Relaxed structures: Pm-3m AuZn(100) on Fm-3m MgO(100)

8 cells of AuZn(100) on 9 of MgO(100), with [01-1] along [011]; the film is strained by +0.0% and +0.0% in the plane and +0.3% along its normal. The learned potential PET-MAD placed the film on the substrate, for up to three pairs of terminations. DFT then relaxed up to 6 Å on each side of the interface, with the rest of the substrate held and the rest of the film rigid, and the same atoms of each slab alone.

The interface (32 Au, 81 Mg, 81 O and 32 Zn atoms), relaxed in r2SCAN+rVV10:
226
Lattice="8.8772 0 0 0 8.8772 0 0 0 44.8" pbc="T T F"
Mg 2.956 0 7.269
Mg 5.915 0 7.269
Mg 8.875 0 7.269
O 1.477 1.479 7.253
O 4.436 1.479 7.253
O 7.396 1.479 7.253
Mg 2.956 2.959 7.269
Mg 5.915 2.959 7.269
Mg 8.875 2.959 7.269
O 1.477 4.438 7.253
O 4.436 4.438 7.253
O 7.396 4.438 7.253
Mg 2.956 5.918 7.269
Mg 5.915 5.918 7.269
Mg 8.875 5.918 7.269
O 1.477 7.397 7.253
O 4.436 7.397 7.253
O 7.396 7.397 7.253
O 2.956 -0.001 9.376
O 5.915 -0.001 9.376
O 8.874 -0.001 9.376
Mg 1.477 1.479 9.357
Mg 4.436 1.479 9.357
Mg 7.395 1.479 9.357
O 2.956 2.958 9.376
O 5.915 2.958 9.376
O 8.874 2.958 9.376
Mg 1.477 4.439 9.357
Mg 4.436 4.439 9.357
Mg 7.395 4.439 9.357
O 2.956 5.918 9.376
O 5.915 5.918 9.376
O 8.874 5.918 9.376
Mg 1.477 7.397 9.357
Mg 4.436 7.397 9.357
Mg 7.395 7.397 9.357
Mg 2.957 0 11.452
Mg 5.916 0 11.452
Mg 8.875 0 11.452
O 1.478 1.479 11.469
O 4.437 1.479 11.469
O 7.396 1.479 11.469
Mg 2.957 2.959 11.452
Mg 5.916 2.959 11.452
Mg 8.875 2.959 11.452
O 1.478 4.438 11.469
O 4.437 4.438 11.469
O 7.396 4.438 11.469
Mg 2.957 5.918 11.452
Mg 5.916 5.918 11.452
Mg 8.875 5.918 11.452
O 1.478 7.397 11.469
O 4.437 7.397 11.469
O 7.396 7.397 11.469
O 0 0 13.552
O 2.959 0 13.552
O 5.918 0 13.552
Mg 1.48 1.48 13.552
Mg 4.439 1.48 13.552
Mg 7.398 1.48 13.552
O 0 2.959 13.552
O 2.959 2.959 13.552
O 5.918 2.959 13.552
Mg 1.48 4.439 13.552
Mg 4.439 4.439 13.552
Mg 7.398 4.439 13.552
O 0 5.918 13.552
O 2.959 5.918 13.552
O 5.918 5.918 13.552
Mg 1.48 7.398 13.552
Mg 4.439 7.398 13.552
Mg 7.398 7.398 13.552
Mg 0 0 15.644
Mg 2.959 0 15.644
Mg 5.918 0 15.644
O 1.48 1.48 15.644
O 4.439 1.48 15.644
O 7.398 1.48 15.644
Mg 0 2.959 15.644
Mg 2.959 2.959 15.644
Mg 5.918 2.959 15.644
O 1.48 4.439 15.644
O 4.439 4.439 15.644
O 7.398 4.439 15.644
Mg 0 5.918 15.644
Mg 2.959 5.918 15.644
Mg 5.918 5.918 15.644
O 1.48 7.398 15.644
O 4.439 7.398 15.644
O 7.398 7.398 15.644
O 0 0 17.736
O 2.959 0 17.736
O 5.918 0 17.736
Mg 1.48 1.48 17.736
Mg 4.439 1.48 17.736
Mg 7.398 1.48 17.736
O 0 2.959 17.736
O 2.959 2.959 17.736
O 5.918 2.959 17.736
Mg 1.48 4.439 17.736
Mg 4.439 4.439 17.736
Mg 7.398 4.439 17.736
O 0 5.918 17.736
O 2.959 5.918 17.736
O 5.918 5.918 17.736
Mg 1.48 7.398 17.736
Mg 4.439 7.398 17.736
Mg 7.398 7.398 17.736
Mg -0.001 -0.001 19.84
Mg 2.958 -0.001 19.84
Mg 5.918 0 19.84
O 1.478 1.478 19.84
O 4.439 1.479 19.839
O 7.397 1.478 19.84
Mg -0.001 2.958 19.84
Mg 2.958 2.957 19.838
Mg 5.918 2.957 19.838
O 1.479 4.438 19.839
O 4.439 4.438 19.836
O 7.397 4.438 19.839
Mg 0 5.918 19.839
Mg 2.958 5.918 19.838
Mg 5.918 5.918 19.837
O 1.478 7.397 19.84
O 4.439 7.397 19.839
O 7.397 7.397 19.839
Mg 1.479 1.477 21.945
Mg 4.436 1.474 21.945
Mg 7.398 1.48 21.946
O 2.963 2.964 21.943
O 5.911 2.961 21.944
O 8.876 2.952 21.939
Mg 1.474 4.437 21.943
Mg 4.438 4.437 21.926
Mg 7.4 4.436 21.945
O 2.963 5.91 21.942
O 5.914 5.914 21.945
O 8.874 5.925 21.941
Mg 1.48 7.398 21.945
Mg 4.437 7.4 21.944
Mg 7.397 7.395 21.94
O 2.954 8.876 21.937
O 5.927 8.874 21.945
O 8.872 8.873 21.955
O 4.434 1.478 24.031
Mg 2.948 2.948 24.043
Mg 5.922 2.949 24.046
O 1.477 4.439 24.034
O 7.391 4.44 24.022
Mg 2.947 5.925 24.043
Mg 5.917 5.918 24.046
O 4.44 7.391 24.025
Mg 0.006 0.002 24.065
Mg 5.91 0.005 24.059
O 1.481 1.478 24.054
O 7.398 1.479 24.069
Mg 8.876 2.961 24.062
O 4.441 4.44 24.105
Mg 0.007 5.907 24.056
O 1.481 7.394 24.054
O 7.393 7.388 24.092
Mg 2.963 8.875 24.062
Au 4.302 4.34 26.594
Au 7.202 6.939 26.712
Au 6.766 2.267 26.821
Au 0.038 4.414 26.841
Au 2.186 2.369 26.858
Au 2.601 6.895 26.868
Au 4.88 8.866 26.865
Au 0.426 0.037 26.986
Zn 6.605 4.614 27.895
Zn 4.879 6.554 27.986
Zn 4.528 2.262 28.147
Zn 2.313 4.622 28.201
Zn 7.015 0.122 28.328
Zn 2.652 0.198 28.282
Zn 0.065 2.26 28.328
Zn 0.369 6.619 28.258
Au 4.646 4.526 29.789
Au 6.917 6.689 29.805
Au 0.324 0.029 29.933
Au 4.752 0.059 29.902
Au 2.407 2.359 29.889
Au 6.785 2.36 29.874
Au 0.174 4.489 29.901
Au 2.548 6.776 29.879
Zn 2.509 0.1 31.402
Zn 6.938 0.068 31.369
Zn 0.192 2.284 31.387
Zn 4.63 2.317 31.381
Zn 2.457 4.546 31.376
Zn 6.856 4.532 31.384
Zn 0.246 6.71 31.382
Zn 4.718 6.717 31.377
Au 0.238 0.079 32.937
Au 4.676 0.079 32.937
Au 2.457 2.299 32.937
Au 6.896 2.299 32.937
Au 0.238 4.518 32.937
Au 4.676 4.518 32.937
Au 2.457 6.737 32.937
Au 6.896 6.737 32.937
Zn 2.457 0.079 34.473
Zn 6.895 0.079 34.473
Zn 0.237 2.299 34.473
Zn 4.676 2.299 34.473
Zn 2.457 4.518 34.473
Zn 6.895 4.518 34.473
Zn 0.237 6.737 34.473
Zn 4.676 6.737 34.473
Au 0.234 0.076 36.086
Au 4.673 0.076 36.086
Au 2.454 2.296 36.086
Au 6.892 2.296 36.086
Au 0.234 4.515 36.086
Au 4.673 4.515 36.086
Au 2.454 6.734 36.086
Au 6.892 6.734 36.086
Zn 2.453 0.077 37.461
Zn 6.892 0.077 37.461
Zn 0.234 2.296 37.461
Zn 4.673 2.296 37.461
Zn 2.453 4.515 37.461
Zn 6.892 4.515 37.461
Zn 0.234 6.735 37.461
Zn 4.673 6.735 37.461

The strained slab of Pm-3m AuZn(100) alone (32 Au and 32 Zn atoms), relaxed in r2SCAN+rVV10:
64
Lattice="8.8772 0 0 0 8.8772 0 0 0 24" pbc="T T F"
Au 5.009 0.24 6.703
Au 2.61 1.945 6.71
Au 6.717 2.618 6.712
Au 4.316 4.324 6.698
Au 8.765 4.667 6.714
Au 2.266 6.375 6.702
Au 7.06 7.066 6.699
Au 0.562 8.774 6.709
Zn 4.663 6.72 7.708
Zn 0.226 2.281 7.753
Zn 7.188 0.365 8.033
Zn 2.141 4.197 8.033
Zn 6.565 4.817 8.005
Zn 2.758 8.626 8.008
Zn 4.663 2.284 8.302
Zn 0.224 6.723 8.303
Au 4.729 0.013 9.773
Au 0.295 0.113 9.778
Au 2.398 2.216 9.78
Au 6.932 2.348 9.78
Au 0.157 4.455 9.779
Au 4.598 4.555 9.772
Au 2.495 6.659 9.774
Au 6.83 6.784 9.773
Zn 2.48 0.03 11.284
Zn 6.917 0.094 11.282
Zn 0.226 2.284 11.32
Zn 4.665 2.284 11.258
Zn 2.412 4.471 11.282
Zn 6.847 4.536 11.282
Zn 0.224 6.723 11.257
Zn 4.664 6.722 11.319
Au 0.226 0.065 12.84
Au 4.665 0.065 12.84
Au 2.446 2.284 12.84
Au 6.884 2.284 12.84
Au 0.226 4.503 12.84
Au 4.665 4.503 12.84
Au 2.446 6.723 12.84
Au 6.884 6.723 12.84
Zn 2.445 0.065 14.376
Zn 6.884 0.065 14.376
Zn 0.226 2.284 14.376
Zn 4.664 2.284 14.376
Zn 2.445 4.503 14.376
Zn 6.884 4.503 14.376
Zn 0.226 6.723 14.376
Zn 4.664 6.723 14.376
Au 0.223 0.062 15.988
Au 4.661 0.062 15.988
Au 2.442 2.281 15.988
Au 6.881 2.281 15.988
Au 0.223 4.5 15.988
Au 4.661 4.5 15.988
Au 2.442 6.72 15.988
Au 6.881 6.72 15.988
Zn 2.442 0.062 17.363
Zn 6.88 0.062 17.363
Zn 0.222 2.282 17.363
Zn 4.661 2.282 17.363
Zn 2.442 4.501 17.363
Zn 6.88 4.501 17.363
Zn 0.222 6.72 17.363
Zn 4.661 6.72 17.363

The strained slab of Pm-3m AuZn(100) alone (32 Au and 32 Zn atoms), relaxed in r2SCAN+rVV10:
64
Lattice="8.8772 0 0 0 8.8772 0 0 0 24" pbc="T T F"
Zn 4.113 1.531 6.607
Zn 8.553 2.749 6.608
Zn 1.553 4.405 6.578
Zn 5.991 8.757 6.57
Zn 4.589 6.441 6.941
Zn 0.158 6.708 6.931
Zn 6.394 4.609 7.002
Zn 1.962 8.544 7
Au 8.404 0.32 7.454
Au 3.962 3.955 7.467
Au 1.888 2.058 7.916
Au 6.33 2.216 7.917
Au 2.352 6.288 8.238
Au 6.794 6.872 8.22
Au 8.564 4.56 8.493
Au 4.133 8.594 8.491
Zn 4.264 2.147 9.648
Zn 8.701 2.124 9.646
Zn 6.517 0.127 9.689
Zn 2.072 4.143 9.688
Zn 6.317 4.318 9.787
Zn 4.468 6.39 9.846
Zn 0.026 6.765 9.84
Zn 1.883 8.832 9.785
Au 8.662 0.016 11.305
Au 2.085 2.11 11.316
Au 6.523 2.162 11.318
Au 4.219 4.257 11.303
Au 2.162 6.53 11.286
Au 6.604 6.62 11.284
Au 8.723 4.352 11.364
Au 4.285 8.797 11.364
Zn 4.3 2.137 12.858
Zn 8.738 2.137 12.858
Zn 2.08 4.356 12.858
Zn 6.519 4.356 12.858
Zn 4.3 6.575 12.858
Zn 8.738 6.575 12.858
Zn 2.08 8.794 12.858
Zn 6.519 8.794 12.858
Au 2.082 2.136 14.404
Au 6.52 2.136 14.404
Au 4.301 4.355 14.404
Au 8.739 4.355 14.404
Au 2.082 6.575 14.404
Au 6.52 6.575 14.404
Au 4.301 8.794 14.404
Au 8.739 8.794 14.404
Zn 4.296 2.13 16.06
Zn 8.734 2.13 16.06
Zn 2.076 4.349 16.06
Zn 6.515 4.349 16.06
Zn 4.296 6.569 16.06
Zn 8.734 6.569 16.06
Zn 2.076 8.788 16.06
Zn 6.515 8.788 16.06
Au 2.074 2.127 17.473
Au 6.513 2.127 17.473
Au 4.294 4.346 17.473
Au 8.732 4.346 17.473
Au 2.074 6.565 17.473
Au 6.513 6.565 17.473
Au 4.294 8.785 17.473
Au 8.732 8.785 17.473
